Relaxed structures from a DFT study of Ni on In's site in In2O3 (Ia-3); on the In site with 6 O at a mean 2.18 Å

They can include metastable forms, forms that only their symmetry keeps from distorting, and reference structures, such as a clean host or a free molecule. Many lattices were held, and may come from another functional. Learned potentials proposed many of the starting structures, and made any amorphous part.

A supercell with the defect (63 In, 1 Ni and 96 O atoms, charge -1, net moment 2 μB), relaxed in HSE06:
160
Lattice="0 -10.157 -10.157 0 -10.157 10.157 -10.157 0 10.157" pbc="T T T"
In -2.155 -10.172 -7.663
In -0.005 -7.639 -7.299
O -0.961 -11.581 -6.417
O -1.422 -8.816 -6.045
In -2.534 -12.346 -5.088
In -0.004 -10.154 -5.081
In 0 -5.079 -5.078
O -1.422 -13.892 -4.108
O -3.661 -8.812 -4.105
O -4.108 -11.579 -3.735
O -1.345 -11.127 -3.654
O -0.972 -6.499 -3.733
In -0.002 -12.696 -2.887
In -2.189 -15.245 -2.534
In -2.887 -10.159 -2.539
In -2.195 -5.075 -2.539
In -0.015 -17.819 -2.155
In -5.088 -12.691 -2.189
In -0.001 -7.616 -2.192
O -3.735 -14.265 -1.422
O -6.417 -11.117 -1.424
O -1.345 -9.189 -1.42
O -0.969 -13.811 -1.345
O -4.107 -8.738 -1.343
O -0.972 -3.67 -1.347
O -1.424 -16.574 -0.961
O -3.654 -11.502 -0.97
O -1.421 -6.428 -0.969
In -2.539 -13.044 -0.002
In -7.662 -12.312 -0.015
In -5.081 -10.161 0.003
In 0 -10.157 0
In -2.541 -7.965 0.001
In -5.078 -5.078 0
In -0.003 -5.076 0.004
In -2.518 -2.858 0.005
Ni 0 0 -0.001
O -1.394 -1.335 0.947
O -3.651 -16.59 0.966
O -1.42 -11.502 0.967
O -6.487 -8.81 0.972
O -3.658 -6.424 0.972
O -0.947 -18.92 1.335
O -4.105 -13.818 1.345
O -6.045 -11.58 1.341
O -0.968 -8.737 1.345
O -4.107 -3.656 1.344
O -1.343 -14.264 1.419
O -8.822 -11.104 1.393
O -3.728 -9.188 1.421
O -6.426 -6.052 1.416
O -1.341 -4.112 1.422
In -5.082 -7.619 2.195
In -2.883 -15.243 2.534
In -7.299 -10.162 2.518
In -2.192 -10.158 2.541
In -2.88 -5.075 2.536
In -5.082 -12.693 2.88
In -5.071 -2.534 2.883
O -4.109 -16.658 3.735
O -1.344 -16.207 3.656
O -6.422 -14.266 3.656
O -9.191 -13.808 3.724
O -0.969 -11.578 3.729
O -3.733 -11.128 3.658
O -8.81 -9.185 3.67
O -6.052 -8.74 3.732
O -4.106 -6.499 3.734
O -1.345 -6.052 3.661
O -6.423 -4.106 3.658
O -3.724 -0.967 3.651
O -3.658 -13.891 4.106
O -6.501 -11.501 4.107
O -1.419 -8.814 4.106
O -8.741 -6.425 4.105
O -3.656 -3.735 4.11
In -2.537 -17.434 5.075
In -5.078 -15.235 5.079
In -7.623 -13.04 5.071
In -2.539 -12.352 5.082
In -5.078 -10.157 5.079
In -7.618 -7.962 5.075
In -2.534 -7.274 5.086
In -5.078 -5.079 5.078
In 0 -5.078 5.078
In -7.62 -2.88 5.082
In -5.078 0 5.078
O -6.501 -16.578 6.047
O -1.416 -13.888 6.052
O -8.738 -11.5 6.05
O -3.656 -8.813 6.05
O -6.499 -6.423 6.051
O -6.051 -13.815 6.423
O -4.105 -11.573 6.425
O -9.188 -8.736 6.429
O -0.966 -6.506 6.433
O -6.047 -3.656 6.422
O -6.433 -19.348 6.506
O -3.735 -16.208 6.499
O -8.812 -14.262 6.496
O -1.347 -11.129 6.486
O -6.424 -9.185 6.499
O -3.736 -6.047 6.5
O -8.813 -4.107 6.501
In -5.087 -17.78 7.274
In -5.074 -7.621 7.277
In -7.277 -15.239 7.621
In -7.965 -10.156 7.616
In -2.858 -10.151 7.639
In -7.274 -5.071 7.623
In -5.075 -12.695 7.962
O -8.816 -16.202 8.734
O -3.731 -14.262 8.741
O -6.428 -11.126 8.736
O -8.814 -6.05 8.738
O -6.05 -16.658 8.813
O -9.189 -11.577 8.812
O -1.335 -9.21 8.764
O -4.111 -8.735 8.816
O -6.052 -6.496 8.812
O -9.21 -1.394 8.822
O -8.763 -18.979 9.21
O -6.499 -13.889 9.186
O -3.67 -11.504 9.184
O -8.737 -8.812 9.19
O -6.506 -3.724 9.19
In -7.639 -17.456 10.152
In -10.154 -15.238 10.153
In -7.616 -12.349 10.156
In -5.076 -10.153 10.154
In -2.494 -8.001 10.172
In -7.618 -7.27 10.159
In -5.079 -5.078 10.157
O -8.736 -13.886 11.126
O -6.503 -8.812 11.127
O -8.733 -3.74 11.118
O -9.185 -16.644 11.504
O -6.05 -11.576 11.5
O -9.187 -6.503 11.502
O -8.813 -11.125 11.577
O -3.74 -9.197 11.581
O -6.422 -6.049 11.579
In -10.156 -12.698 12.349
In -5.069 -7.623 12.346
In -10.141 -2.494 12.312
In -7.962 -15.239 12.696
In -7.27 -10.155 12.696
In -7.968 -5.068 12.691
In -10.155 -7.618 13.044
O -8.812 -9.187 13.811
O -9.185 -13.815 13.89
O -6.049 -8.735 13.892
O -6.496 -11.501 14.262
O -8.735 -6.422 14.265
In -10.153 -10.16 15.238
In -7.623 -7.968 15.245
O -8.735 -11.498 16.202
O -9.196 -8.733 16.574
In -10.152 -12.675 17.456
In -8.002 -10.142 17.819
